Relaxed crystal structures

Ti2CuSb3 (P-4m2), relaxed in PBE:
{"group": "P-4m2", "cell": {"a": 3.811, "c": 8.265}, "sites": [["Ti", "2g", 0, 0.5, 0.2624], ["Cu", "1a", 0, 0, 0], ["Sb", "1b", 0.5, 0.5, 0], ["Sb", "2g", 0, 0.5, 0.6253]]}

Ta2Ir5Cu (P4/mmm), relaxed in PBE:
{"group": "P4/mmm", "cell": {"a": 3.953, "c": 7.609}, "sites": [["Ta", "1a", 0, 0, 0], ["Ta", "1b", 0, 0, 0.5], ["Cu", "1c", 0.5, 0.5, 0], ["Ir", "1d", 0.5, 0.5, 0.5], ["Ir", "4i", 0, 0.5, 0.2462]]}

Ta4Os3Cu (Im-3m), relaxed in PBE:
{"group": "Im-3m", "cell": {"a": 6.351}, "sites": [["Ta", "8c", 0.25, 0.25, 0.25], ["Cu", "2a", 0, 0, 0], ["Os", "6b", 0, 0.5, 0.5]]}

Ta4Re3Cu (Im-3m), relaxed in PBE:
{"group": "Im-3m", "cell": {"a": 6.379}, "sites": [["Ta", "8c", 0.25, 0.25, 0.25], ["Cu", "2a", 0, 0, 0], ["Re", "6b", 0, 0.5, 0.5]]}

Ta5Os2Cu (I4/mmm), relaxed in PBE:
{"group": "I4/mmm", "cell": {"a": 6.468, "c": 6.29}, "sites": [["Ta", "8f", 0.25, 0.25, 0.25], ["Cu", "2a", 0, 0, 0], ["Ta", "2b", 0, 0, 0.5], ["Os", "4c", 0, 0.5, 0]]}

Ta5Os2Cu (R-3m), relaxed in PBE:
{"group": "R-3m", "cell": {"a": 4.526, "c": 22.22}, "sites": [["Cu", "3a", 0, 0, 0], ["Ta", "6c", 0, 0, 0.1239], ["Os", "6c", 0, 0, 0.2526], ["Ta", "6c", 0, 0, 0.3744], ["Ta", "3b", 0, 0, 0.5]]}

Ta5W2Os2Cu (R-3m), relaxed in PBE:
{"group": "R-3m", "cell": {"a": 4.529, "c": 27.677}, "sites": [["Cu", "3a", 0, 0, 0], ["Ta", "6c", 0, 0, 0.0998], ["W", "6c", 0, 0, 0.2011], ["Ta", "6c", 0, 0, 0.3], ["Os", "6c", 0, 0, 0.3976], ["Ta", "3b", 0, 0, 0.5]]}

Ta6Os3Cu (P4/mmm), relaxed in PBE:
{"group": "P4/mmm", "cell": {"a": 3.168, "c": 16.349}, "sites": [["Cu", "1a", 0, 0, 0], ["Ta", "2h", 0.5, 0.5, 0.0937], ["Os", "2g", 0, 0, 0.1952], ["Ta", "2h", 0.5, 0.5, 0.2931], ["Ta", "2g", 0, 0, 0.4007], ["Os", "1d", 0.5, 0.5, 0.5]]}

Ta6Cu4Al3 (C2/m), relaxed in PBE:
{"group": "C2/m", "cell": {"a": 8.653, "b": 5.005, "c": 9.631, "beta": 108.12}, "sites": [["Al", "2a", 0, 0, 0], ["Al", "4i", 0.1014, 0, 0.7739], ["Cu", "8j", 0.8445, 0.252, 0.7726], ["Ta", "4i", 0.1643, 0, 0.4949], ["Ta", "4i", 0.3487, 0, 0.051], ["Ta", "4i", 0.4537, 0, 0.3621]]}

Ta5WOs3Cu (R3m), relaxed in PBE:
{"group": "R3m", "cell": {"a": 4.512, "c": 27.6}, "sites": [["Cu", "3a", 0, 0, 0], ["Ta", "3a", 0, 0, 0.0984], ["Os", "3a", 0, 0, 0.1989], ["Ta", "3a", 0, 0, 0.2986], ["Os", "3a", 0, 0, 0.3962], ["Ta", "3a", 0, 0, 0.4973], ["Os", "3a", 0, 0, 0.5977], ["Ta", "3a", 0, 0, 0.6965], ["W", "3a", 0, 0, 0.7975], ["Ta", "3a", 0, 0, 0.8979]]}

Ta6Os3Cu (R3m), relaxed in PBE:
{"group": "R3m", "cell": {"a": 4.527, "c": 27.698}, "sites": [["Cu", "3a", 0, 0, 0], ["Ta", "3a", 0, 0, 0.0979], ["Os", "3a", 0, 0, 0.1994], ["Ta", "3a", 0, 0, 0.2983], ["Os", "3a", 0, 0, 0.3953], ["Ta", "3a", 0, 0, 0.4982], ["Os", "3a", 0, 0, 0.5984], ["Ta", "3a", 0, 0, 0.6967], ["Ta", "3a", 0, 0, 0.7974], ["Ta", "3a", 0, 0, 0.8985]]}

Ta4W3Os2Cu (R-3m), relaxed in PBE:
{"group": "R-3m", "cell": {"a": 4.504, "c": 27.691}, "sites": [["Cu", "3a", 0, 0, 0], ["Ta", "6c", 0, 0, 0.1002], ["W", "6c", 0, 0, 0.2004], ["Ta", "6c", 0, 0, 0.3005], ["Os", "6c", 0, 0, 0.399], ["W", "3b", 0, 0, 0.5]]}

HfCuSi2 (P4/nmm), relaxed in PBE:
{"group": "P4/nmm", "origin": 2, "cell": {"a": 3.686, "c": 9.018}, "sites": [["Hf", "2c", 0.25, 0.25, 0.2333], ["Cu", "2b", 0.75, 0.25, 0.5], ["Si", "2a", 0.75, 0.25, 0], ["Si", "2c", 0.25, 0.25, 0.6734]]}
